Relaxed structures from a DFT study of these cases:
- an O vacancy with 2 N in place of 2 O beside it near the interface of amorphous Al2O3 on amorphous InGaZnO4
- an O vacancy near the interface of amorphous Al2O3 on amorphous InGaZnO4

They can include metastable forms and reference structures, such as a clean host or a free molecule. Learned potentials proposed many of the starting structures, and made any amorphous part.

A periodic cell (Al52Ga20In20N2O155Zn20, charge -2), relaxed in r2SCAN:
269
Lattice="11 0 0 0 11 0 0 0 25.6374" pbc="T T T"
O 7.576 9.498 0.186
O 0.297 9.935 0.205
Ga 8.292 3.781 0.302
In 2.554 3.953 0.482
O 5.697 7.192 0.641
Zn 6.998 0.281 0.704
Zn 3.566 0.555 0.692
In 9.415 9.11 1.031
O 5.817 3.235 1.146
Ga 5.676 5.3 1.066
O 8.955 5.357 1.079
In 3.564 7.522 1.075
O 1.383 7.738 1.125
In 10.944 6.16 1.201
O 3.822 5.396 1.278
O 3.064 2.218 1.633
O 9.076 2.682 1.577
Zn 10.977 2.902 1.639
O 3.339 9.814 1.567
O 0.398 0.979 1.716
Zn 1.46 9.664 1.839
O 0.933 4.471 2.169
O 5.8 0.306 2.314
O 8.762 10.659 2.372
O 9.625 7.574 2.515
Ga 5.769 2.137 2.558
O 6.364 5.538 2.839
Zn 8.422 5.845 2.953
Ga 10.339 0.315 3.058
O 4.248 7.69 3.079
Ga 2.801 2.039 3.431
Zn 8.842 2.896 3.49
O 0.371 9.745 3.477
In 4.241 9.877 3.482
O 1.006 6.718 3.671
O 7.146 2.112 3.784
O 4.556 2.692 3.87
Zn 4.94 4.708 3.965
Ga 1.29 4.874 3.979
Ga 10.704 7.999 3.97
O 2.865 0.358 4.11
In 7.339 10.934 4.076
O 9.369 4.569 4.221
Zn 2.824 7.124 4.275
In 5.997 7.312 4.272
O 10.082 1.492 4.44
O 1.586 3.007 4.363
O 6.012 9.375 4.402
O 3.159 5.196 4.568
O 7.915 6.878 4.929
Zn 1.576 10.207 5.036
O 2.927 8.842 5.122
O 8.757 10.053 5.366
Ga 5.655 2.435 5.485
O 6.131 4.235 5.5
Zn 0.101 2.977 5.685
O 10.64 8.142 5.773
O 6.47 0.862 5.858
O 0.812 4.933 5.899
In 8.267 4.978 5.931
O 5.023 6.827 6.107
In 9.752 0.537 6.404
In 2.748 4.101 6.43
In 8.612 8.243 6.518
O 4.084 2.36 6.586
O 0.82 10.768 6.745
Zn 0.232 6.546 6.766
In 3.835 8.287 6.94
O 9.691 2.628 7.01
Zn 2.665 0.952 7.135
O 1.452 2.566 7.216
Zn 5.635 5.402 7.33
O 4.074 10.403 7.337
O 9.336 6.323 7.364
O 1.712 7.671 7.631
In 6.28 10.817 7.61
O 6.974 8.818 7.717
O 7.373 4.425 7.752
Ga 0.801 9.296 7.901
O 8.383 0.401 8.028
O 3.997 4.534 8.077
In 8.038 2.543 8.438
Ga 4.397 2.703 8.525
O 6.035 1.827 8.598
O 10.105 9.048 8.642
In 0.178 3.041 8.845
Zn 8.432 5.563 8.994
O 4.155 8.298 9.057
O 3.275 1.2 9.152
O 5.968 6.123 9.247
Ga 3.827 10.204 9.244
O 1.919 9.764 9.385
O 9.336 3.851 9.606
Zn 2.236 7.572 9.598
In 6.303 8.176 9.607
O 10.884 1.153 9.715
O 5.643 10.359 9.838
In 9.296 10.852 9.848
O 1.718 3.832 10.012
Zn 1.587 0.507 10.168
O 8.305 7.127 10.221
Ga 10.005 7.898 10.162
Ga 4.697 5.273 10.253
O 4.62 3.397 10.356
O 0.488 6.883 10.413
Zn 6.1 1.231 10.529
O 8.052 1.475 10.492
O 3.187 6.34 10.765
Ga 2.97 2.949 11.108
O 9.842 9.406 11.321
In 8.943 2.992 11.627
In 1.246 5.244 11.581
O 2.37 1.319 11.726
O 3.44 9.295 11.834
Zn 7.457 6.389 11.933
O 5.408 5.847 11.988
Ga 4.249 7.428 11.985
O 5.934 8.396 12.04
O 10.829 3.615 12.111
O 5.323 1.161 12.27
Zn 5.086 10.271 12.351
O 8.172 4.742 12.464
O 2.847 4.059 12.561
Ga 9.847 8.881 13.085
Ga 1.551 1.371 13.305
O 8.346 7.75 13.272
Ga 2.351 9.038 13.326
Zn 4.43 4.715 13.395
O 0.602 8.199 13.4
O 3.27 7.294 13.517
N 8.14 2.185 13.611
Ga 6.259 1.908 13.658
O 0.663 5.453 13.655
Ga 6.723 8.412 13.832
Al 10.875 3.901 13.857
O 1.619 10.675 13.925
O 5.971 3.723 13.99
Al 7.805 4.101 14.076
O 6.328 10.167 14.111
N 0.503 2.275 14.416
O 9.61 10.002 14.518
Al 0.702 6.88 14.602
In 9.506 1.154 14.89
O 9.48 4.102 14.972
O 7.421 5.591 15.08
O 3.146 9.169 15.134
O 4.15 5.637 15.331
Al 3.672 7.45 15.332
O 5.734 7.593 15.269
O 5.449 1.433 15.368
O 10.254 7.225 15.532
O 1.995 6.712 15.744
Al 1.994 10.367 15.717
Al 6.29 10.915 15.71
O 3.044 3.334 15.772
Al 5.819 5.702 15.887
Al 8.728 6.424 15.967
Al 9.851 8.97 15.965
Al 2.497 5.001 16.117
Al 1.313 2.492 16.156
O 7.94 0.266 16.281
O 2.209 0.979 16.305
O 8.231 8.197 16.319
Al 4.625 2.725 16.351
O 0.722 4.253 16.439
O 0.462 9.649 16.397
O 10.507 1.911 16.719
Al 9.85 3.655 16.767
O 5.734 4.089 16.793
O 5.578 9.739 16.814
Al 6.564 8.2 16.953
O 8.076 2.837 17.269
O 8.915 5.201 17.269
O 3.968 7.653 17.299
O 6.601 6.387 17.437
Al 7.267 4.345 17.653
O 2.732 10.148 17.67
Al 7.944 1.17 17.802
Al 4.208 9.303 17.831
O 4.307 1.904 17.881
O 2.63 5.208 17.886
O 1.571 2.553 18.136
Al 0.966 9.582 18.119
Al 2.638 1.054 18.152
Al 2.752 6.879 18.351
Al 1.141 4.334 18.516
O 6.508 0.543 18.643
O 10.302 3.543 18.605
O 1.395 7.956 18.58
O 10.205 9.1 18.635
Al 10.878 1.811 18.68
O 6.804 8.516 18.726
O 0.878 0.203 18.86
O 9.315 0.836 18.853
O 0.118 5.786 18.86
Al 7.217 6.795 19.181
Al 9.471 5.074 19.26
Al 10.702 7.45 19.307
Al 5.128 1.512 19.442
O 7.464 4.749 19.37
O 8.946 6.848 19.424
O 4.571 9.345 19.62
Al 9.479 10.309 19.702
Al 6.399 9.979 19.788
O 3.368 0.881 19.871
O 3.462 6.771 19.971
O 1.843 4.291 20.316
O 5.981 2.804 20.441
O 5.948 6.404 20.369
O 0.442 1.91 20.493
O 7.99 10.184 20.545
Al 0.969 0.203 20.748
Al 6.148 4.63 20.783
Al 4.848 7.775 20.757
O 5.577 0.353 20.87
O 2.075 9.77 20.854
Al 3.771 10.475 20.948
O 9.789 4.724 20.983
Al 2.942 5.481 21.044
O 0.135 7.47 21.027
O 10.445 10.371 21.126
Al 1.305 3.041 21.449
O 6.202 8.782 21.474
O 4.373 4.574 21.611
Al 6.591 1.66 21.808
Al 0.088 5.784 21.849
Al 1.681 8.182 21.786
O 3.624 8.286 22.015
O 8.256 2.347 22.241
O 1.863 6.296 22.183
Al 7.585 9.619 22.161
O 7.183 4.864 22.299
Al 8.859 4.2 22.395
O 2.699 2.459 22.46
O 1.013 0.452 22.567
O 0.491 4.01 22.652
O 3.88 10.952 22.758
Al 4.139 3.378 22.897
Al 10.613 10.244 22.904
O 6.981 0.111 23.015
O 9.058 9.083 23.011
O 5.61 2.415 23.111
O 9.805 5.948 23.119
Al 2.484 0.878 23.308
O 0.769 8.853 23.28
O 5.019 6.441 23.574
Al 4.145 7.912 23.637
Al 6.573 5.769 23.703
Al 9.279 7.468 23.778
Al 5.35 10.834 23.757
Al 8.7 1.736 23.866
O 9.993 0.548 24.188
O 9.313 3.554 24.181
O 7.573 7.173 24.185
O 5.357 9.126 24.25
Al 0.094 3.974 24.332
O 4.044 3.484 24.661
O 2.827 8.047 24.758
O 2.169 0.582 24.971
Al 5.702 2.65 25.008
Al 1.046 8.397 25.016
O 6.689 4.616 25.08
O 5.196 0.828 25.222
O 7.498 1.971 25.166
O 0.979 5.186 25.222
O 10.266 7.68 25.234
Al 6.559 8.233 25.204
O 0.581 2.605 25.33
Al 0.456 0.769 25.494

A periodic cell (Al52Ga20In20N2O155Zn20), relaxed in r2SCAN:
269
Lattice="11 0 0 0 11 0 0 0 25.6374" pbc="T T T"
O 7.577 9.483 0.219
O 0.298 9.923 0.233
Ga 8.312 3.754 0.305
In 2.575 3.945 0.484
Zn 6.97 0.261 0.685
Zn 3.565 0.546 0.685
O 5.717 7.186 0.677
In 9.421 9.103 1.035
Ga 5.694 5.293 1.071
O 8.976 5.328 1.102
In 3.583 7.507 1.078
O 5.83 3.226 1.163
In 10.955 6.149 1.196
O 1.399 7.726 1.151
O 3.839 5.38 1.316
O 3.078 2.207 1.642
O 9.092 2.658 1.595
Zn 10.993 2.895 1.631
O 3.349 9.816 1.589
O 0.42 0.973 1.732
Zn 1.472 9.66 1.84
O 0.928 4.464 2.194
O 5.818 0.287 2.345
O 8.78 10.633 2.414
O 9.628 7.563 2.525
Ga 5.779 2.122 2.561
O 6.378 5.543 2.859
Zn 8.434 5.833 2.947
Ga 10.353 0.315 3.059
O 4.271 7.692 3.086
Ga 2.816 2.027 3.433
Zn 8.842 2.892 3.486
O 0.383 9.743 3.484
In 4.253 9.878 3.486
O 1.01 6.71 3.7
O 7.152 2.104 3.797
O 4.571 2.683 3.876
Zn 4.944 4.698 3.944
Ga 1.305 4.868 3.983
Ga 10.714 8 3.96
O 2.885 0.359 4.142
In 7.346 10.924 4.077
O 9.355 4.555 4.247
Zn 2.833 7.115 4.246
In 6.006 7.314 4.267
O 1.622 3.003 4.388
O 10.1 1.481 4.459
O 6.007 9.382 4.451
O 3.172 5.191 4.564
O 7.916 6.893 4.933
Zn 1.58 10.203 5.028
O 2.918 8.831 5.101
O 8.757 10.052 5.385
Ga 5.68 2.432 5.479
O 6.132 4.239 5.499
Zn 0.105 2.963 5.675
O 10.638 8.143 5.761
O 6.546 0.891 5.887
O 0.822 4.915 5.907
In 8.244 5 5.924
O 5.035 6.822 6.099
In 9.751 0.528 6.406
In 2.762 4.049 6.388
In 8.632 8.239 6.52
O 4.113 2.329 6.575
Zn 0.245 6.545 6.729
O 0.806 10.757 6.727
In 3.84 8.29 6.897
O 9.721 2.591 7.026
Zn 2.693 0.941 7.113
O 1.464 2.534 7.201
Zn 5.614 5.379 7.335
O 9.349 6.319 7.344
O 4.07 10.403 7.282
O 1.708 7.683 7.601
In 6.295 10.811 7.596
O 7.396 4.419 7.736
O 6.989 8.802 7.686
Ga 0.816 9.304 7.896
O 8.403 0.39 8.041
O 3.975 4.504 8.03
In 8.051 2.54 8.432
Ga 4.402 2.701 8.526
O 6.059 1.862 8.605
O 10.111 9.073 8.607
In 0.2 3.022 8.829
Zn 8.438 5.558 8.989
O 4.152 8.3 8.987
O 3.297 1.177 9.129
O 5.949 6.075 9.233
Ga 3.852 10.206 9.202
O 1.939 9.762 9.371
In 6.283 8.142 9.549
O 9.361 3.842 9.572
Zn 2.265 7.575 9.563
O 10.95 1.128 9.67
O 5.686 10.379 9.691
In 9.342 10.883 9.843
O 1.697 3.866 9.987
Ga 10 7.906 10.114
Zn 1.645 0.495 10.188
O 8.328 7.13 10.155
Ga 4.711 5.266 10.31
O 4.582 3.395 10.354
O 0.494 6.92 10.365
Zn 6.123 1.189 10.508
O 8.095 1.48 10.494
O 3.189 6.363 10.75
Ga 2.928 2.995 11.109
O 9.851 9.426 11.269
In 8.927 3.064 11.61
In 1.246 5.309 11.555
O 2.357 1.364 11.731
O 6.02 8.297 11.678
O 3.553 9.325 11.845
Zn 7.365 6.56 11.947
O 5.358 5.815 12.029
Ga 4.305 7.448 11.963
O 10.805 3.701 12.085
O 5.441 1.011 12.258
O 8.067 4.82 12.367
Zn 5.336 10.09 12.405
O 2.789 4.098 12.558
Ga 9.924 8.929 13.039
O 8.422 7.79 13.233
Ga 1.554 1.391 13.326
Ga 2.446 9.082 13.323
Zn 4.349 4.763 13.446
O 0.658 8.253 13.376
O 3.335 7.324 13.514
Ga 6.252 1.884 13.643
N 8.14 2.272 13.612
O 0.662 5.527 13.632
Al 10.91 3.959 13.826
O 5.886 3.687 13.922
Al 7.659 4.139 13.947
O 1.653 10.696 13.921
O 6.394 10.073 14.157
N 0.475 2.318 14.4
Ga 7.168 8.434 14.392
O 9.635 10.037 14.473
Al 0.73 6.949 14.589
In 9.486 1.179 14.88
O 9.509 4.312 14.931
O 7.388 5.593 15.025
O 3.171 9.183 15.142
O 5.434 1.414 15.338
Al 3.704 7.465 15.345
O 4.159 5.644 15.354
O 5.746 7.577 15.365
O 10.204 7.227 15.492
Al 9.015 5.919 15.671
O 2.002 6.728 15.736
Al 2.003 10.367 15.724
Al 6.278 10.91 15.738
O 3.037 3.348 15.764
Al 5.83 5.74 15.939
Al 9.829 8.983 15.943
Al 2.495 5.016 16.131
O 8.09 8.481 16.118
Al 1.31 2.503 16.155
O 7.929 0.336 16.253
O 2.2 0.988 16.292
Al 4.631 2.731 16.332
O 0.457 9.626 16.373
O 0.703 4.253 16.451
O 10.511 1.901 16.709
O 5.765 4.087 16.772
Al 9.864 3.596 16.868
O 5.577 9.745 16.863
Al 6.571 8.191 17.031
O 8.102 2.844 17.29
O 8.944 5.162 17.265
O 3.967 7.652 17.322
O 6.633 6.374 17.488
Al 7.277 4.357 17.674
O 2.72 10.148 17.652
Al 7.958 1.172 17.811
Al 4.193 9.305 17.848
O 4.322 1.904 17.863
O 2.631 5.208 17.895
Al 2.652 1.052 18.142
O 1.575 2.542 18.139
Al 0.953 9.567 18.104
Al 2.76 6.875 18.378
Al 1.167 4.32 18.556
O 1.397 7.95 18.588
O 10.19 9.076 18.613
O 6.526 0.545 18.653
Al 10.902 1.782 18.722
O 10.319 3.511 18.657
O 9.332 0.816 18.849
O 6.869 8.513 18.765
O 0.881 0.178 18.868
O 0.133 5.761 18.883
Al 7.25 6.778 19.218
Al 9.49 5.055 19.308
Al 10.716 7.432 19.32
Al 5.141 1.513 19.437
O 7.497 4.734 19.395
O 8.974 6.825 19.458
O 4.59 9.334 19.629
Al 9.486 10.286 19.704
Al 6.416 9.98 19.807
O 3.391 0.869 19.851
O 3.475 6.758 19.99
O 1.873 4.27 20.335
O 5.988 2.801 20.449
O 5.968 6.395 20.393
O 0.471 1.883 20.512
O 8.004 10.199 20.569
Al 0.983 0.171 20.76
Al 6.162 4.621 20.806
Al 4.863 7.767 20.773
O 5.588 0.351 20.88
O 2.106 9.759 20.873
Al 3.795 10.478 20.95
O 9.812 4.705 21.02
O 0.159 7.454 21.04
Al 2.96 5.47 21.07
O 10.464 10.33 21.124
Al 1.327 3.021 21.468
O 6.213 8.782 21.491
O 4.392 4.57 21.643
Al 6.602 1.654 21.812
Al 1.703 8.166 21.801
Al 0.108 5.771 21.877
O 3.64 8.256 22.035
O 1.879 6.279 22.209
Al 7.601 9.612 22.177
O 8.266 2.334 22.254
O 7.199 4.851 22.322
Al 8.868 4.174 22.416
O 2.718 2.432 22.474
O 1.014 0.428 22.58
O 0.52 3.992 22.671
O 3.894 10.936 22.767
Al 4.152 3.359 22.911
Al 10.623 10.219 22.907
O 7.003 0.106 23.04
O 9.071 9.069 23.029
O 5.624 2.398 23.128
O 9.836 5.929 23.158
Al 2.49 0.849 23.313
O 0.781 8.834 23.298
O 5.037 6.434 23.637
Al 6.592 5.758 23.723
Al 4.16 7.903 23.656
Al 9.298 7.453 23.792
Al 5.363 10.825 23.762
Al 8.697 1.7 23.872
O 10 0.527 24.207
O 9.326 3.53 24.202
O 7.594 7.158 24.211
Al 0.106 3.962 24.342
O 5.369 9.12 24.272
O 4.062 3.473 24.678
O 2.842 8.044 24.783
O 2.17 0.556 24.979
Al 5.717 2.642 25.018
Al 1.059 8.388 25.031
O 6.709 4.605 25.105
O 5.208 0.814 25.241
O 7.508 1.957 25.187
O 0.999 5.168 25.243
Al 6.568 8.216 25.215
O 0.599 2.594 25.345
O 10.278 7.668 25.259
Al 0.459 0.757 25.495

A periodic cell (Al52Ga20In20N2O155Zn20, charge +1, net moment 1 μB), relaxed in r2SCAN:
269
Lattice="11 0 0 0 11 0 0 0 25.6374" pbc="T T T"
O 7.582 9.483 0.227
O 0.3 9.922 0.234
Ga 8.315 3.758 0.306
In 2.585 3.953 0.489
Zn 6.984 0.266 0.691
Zn 3.577 0.55 0.698
O 5.71 7.186 0.661
In 9.425 9.099 1.038
Ga 5.702 5.3 1.067
O 8.975 5.334 1.099
In 3.585 7.51 1.087
O 5.852 3.24 1.167
In 10.956 6.151 1.195
O 1.402 7.726 1.156
O 3.848 5.381 1.336
O 9.102 2.667 1.6
Zn 0.004 2.904 1.634
O 3.349 9.824 1.606
O 0.43 0.979 1.738
O 3.094 2.216 1.652
Zn 1.472 9.658 1.843
O 0.932 4.477 2.204
O 5.826 0.297 2.356
O 8.783 10.638 2.417
O 9.635 7.566 2.538
Ga 5.781 2.133 2.562
O 6.387 5.563 2.86
Zn 8.439 5.836 2.943
Ga 10.356 0.323 3.057
O 4.274 7.704 3.097
Ga 2.826 2.039 3.442
Zn 8.846 2.904 3.487
O 0.386 9.75 3.495
In 4.259 9.89 3.499
O 1.016 6.725 3.731
O 7.151 2.123 3.808
O 4.579 2.702 3.881
Zn 4.942 4.716 3.931
Ga 1.316 4.882 3.992
Ga 10.715 8.01 3.979
In 7.349 10.935 4.079
O 2.906 0.38 4.176
O 9.356 4.567 4.254
Zn 2.839 7.136 4.266
In 6.014 7.329 4.266
O 1.636 3.018 4.399
O 10.106 1.491 4.459
O 6.011 9.395 4.47
O 3.181 5.21 4.586
O 7.917 6.909 4.955
Zn 1.589 10.216 5.025
O 2.93 8.847 5.131
O 8.755 10.052 5.391
Ga 5.707 2.45 5.467
O 6.137 4.264 5.499
Zn 0.121 2.968 5.678
O 10.641 8.155 5.789
O 6.568 0.911 5.902
O 0.828 4.916 5.925
In 8.243 5.011 5.926
O 5.055 6.849 6.114
In 9.758 0.534 6.392
In 2.775 4.067 6.401
In 8.624 8.249 6.532
O 4.138 2.352 6.586
Zn 0.24 6.542 6.734
O 0.811 10.765 6.729
In 3.852 8.292 6.925
O 9.743 2.594 7.036
Zn 2.72 0.951 7.101
O 1.489 2.538 7.212
Zn 5.631 5.393 7.313
O 4.11 10.405 7.308
O 9.341 6.327 7.366
O 1.722 7.676 7.61
In 6.312 10.816 7.603
O 7.39 4.411 7.744
O 7.013 8.825 7.748
Ga 0.808 9.291 7.867
O 8.421 0.391 8.035
O 4.001 4.53 8.054
In 8.06 2.533 8.422
Ga 4.428 2.708 8.518
O 6.068 1.834 8.618
O 10.12 9.062 8.632
In 0.205 3.018 8.825
Zn 8.434 5.558 8.988
O 4.167 8.309 9.04
O 3.319 1.183 9.136
O 5.973 6.126 9.226
Ga 3.854 10.215 9.211
O 1.938 9.766 9.342
O 9.36 3.838 9.58
Zn 2.241 7.598 9.574
In 6.294 8.17 9.611
O 10.936 1.142 9.706
O 5.685 10.351 9.788
In 9.352 10.86 9.832
O 1.725 3.841 9.989
Ga 9.997 7.904 10.141
Zn 1.639 0.499 10.155
Ga 4.702 5.293 10.245
O 8.302 7.134 10.198
O 4.62 3.422 10.341
O 0.481 6.896 10.364
Zn 6.131 1.206 10.525
O 8.086 1.442 10.486
O 3.182 6.362 10.742
Ga 2.983 2.977 11.102
O 9.812 9.415 11.295
In 1.258 5.269 11.525
In 8.949 2.985 11.596
O 2.406 1.333 11.702
O 3.409 9.34 11.832
Zn 7.455 6.399 11.931
O 5.407 5.882 11.968
Ga 4.236 7.46 11.969
O 5.917 8.432 11.984
O 10.85 3.537 12.078
O 5.301 1.18 12.234
O 8.198 4.747 12.413
Zn 5.05 10.294 12.373
O 2.843 4.093 12.553
Ga 9.824 8.902 13.071
O 8.319 7.786 13.221
Ga 1.662 1.37 13.31
Ga 2.326 9.066 13.329
Zn 4.418 4.779 13.408
O 0.58 8.252 13.391
O 0.579 5.55 13.527
O 3.27 7.32 13.499
Ga 6.196 1.953 13.634
N 8.092 2.195 13.557
Al 10.87 3.985 13.775
Ga 6.703 8.432 13.811
O 5.976 3.767 13.939
O 1.546 10.716 13.949
Al 7.808 4.135 14.036
O 6.281 10.188 14.09
N 0.96 2.624 14.381
O 9.582 10.006 14.518
Al 0.682 6.907 14.573
In 9.201 1.078 14.922
O 9.503 4.073 14.887
O 7.442 5.619 15.039
O 3.122 9.199 15.106
O 5.739 7.628 15.247
O 5.42 1.464 15.347
O 4.177 5.668 15.328
Al 3.676 7.478 15.324
O 10.237 7.225 15.517
O 1.992 6.711 15.686
Al 6.186 10.914 15.702
Al 1.982 10.38 15.756
O 3.11 3.387 15.857
Al 5.851 5.721 15.886
Al 8.698 6.455 16.003
Al 9.862 8.966 15.967
Al 2.534 5.049 16.142
Al 1.443 2.554 16.204
O 7.837 0.216 16.306
O 2.258 0.994 16.305
O 10.557 1.928 16.317
O 8.236 8.234 16.317
Al 4.661 2.737 16.407
O 0.454 9.656 16.416
O 0.754 4.28 16.493
Al 9.904 3.642 16.679
O 5.788 4.096 16.778
O 5.535 9.742 16.823
Al 6.575 8.239 16.957
O 8.112 2.762 17.19
O 8.929 5.151 17.215
O 3.952 7.656 17.29
O 6.645 6.426 17.399
Al 7.325 4.269 17.633
O 2.72 10.137 17.672
Al 7.925 1.136 17.827
O 4.323 1.897 17.918
O 2.652 5.225 17.905
Al 4.197 9.291 17.869
O 1.551 2.519 18.139
Al 0.958 9.563 18.147
Al 2.655 1.024 18.179
Al 2.776 6.885 18.389
O 10.291 3.465 18.537
Al 1.159 4.339 18.506
O 1.393 7.928 18.582
O 6.509 0.533 18.679
O 6.822 8.529 18.727
O 10.213 9.078 18.656
O 9.373 0.808 18.777
Al 10.922 1.804 18.83
O 0.895 0.193 18.895
O 0.11 5.74 18.872
Al 7.228 6.795 19.158
O 7.489 4.697 19.339
Al 9.469 5.026 19.259
Al 10.704 7.415 19.315
O 8.954 6.809 19.391
Al 5.13 1.493 19.49
O 4.581 9.325 19.64
Al 9.498 10.297 19.711
Al 6.409 9.964 19.822
O 3.371 0.849 19.896
O 3.488 6.766 19.995
O 1.87 4.268 20.313
O 5.976 6.38 20.349
O 5.999 2.784 20.464
O 0.466 1.896 20.558
O 8.008 10.216 20.557
Al 1.002 0.17 20.791
Al 6.171 4.61 20.784
Al 4.881 7.752 20.78
O 5.582 0.332 20.905
O 2.084 9.733 20.865
O 9.808 4.681 20.978
O 0.139 7.444 21.032
Al 3.784 10.434 20.987
Al 2.965 5.464 21.053
O 10.457 10.372 21.141
Al 1.347 3.044 21.482
O 6.244 8.766 21.47
O 4.396 4.563 21.624
Al 6.612 1.645 21.832
Al 1.69 8.154 21.799
Al 0.1 5.763 21.852
O 3.656 8.291 22.029
O 1.881 6.283 22.184
Al 7.614 9.618 22.173
O 8.277 2.333 22.258
O 7.201 4.853 22.301
Al 8.874 4.183 22.403
O 2.722 2.448 22.492
O 1.04 0.417 22.597
O 0.516 4.011 22.667
O 3.894 10.937 22.789
Al 4.165 3.372 22.916
Al 10.628 10.224 22.922
O 7.007 0.103 23.042
O 9.078 9.072 23.028
O 5.63 2.399 23.137
O 9.816 5.926 23.121
Al 2.504 0.865 23.336
O 0.778 8.824 23.297
O 5.042 6.441 23.591
Al 6.596 5.761 23.706
Al 4.165 7.912 23.654
Al 9.301 7.45 23.784
Al 5.37 10.83 23.774
Al 8.717 1.716 23.879
O 10.013 0.535 24.212
O 9.336 3.539 24.201
O 7.597 7.16 24.206
Al 0.114 3.966 24.344
O 5.378 9.122 24.269
O 4.073 3.486 24.684
O 2.847 8.041 24.784
O 2.18 0.563 24.998
Al 5.729 2.653 25.021
Al 1.063 8.383 25.031
O 6.71 4.609 25.092
O 7.521 1.964 25.19
O 1.006 5.173 25.243
Al 6.576 8.219 25.213
O 5.221 0.821 25.253
O 0.608 2.599 25.348
O 10.281 7.661 25.254
Al 0.466 0.761 25.504
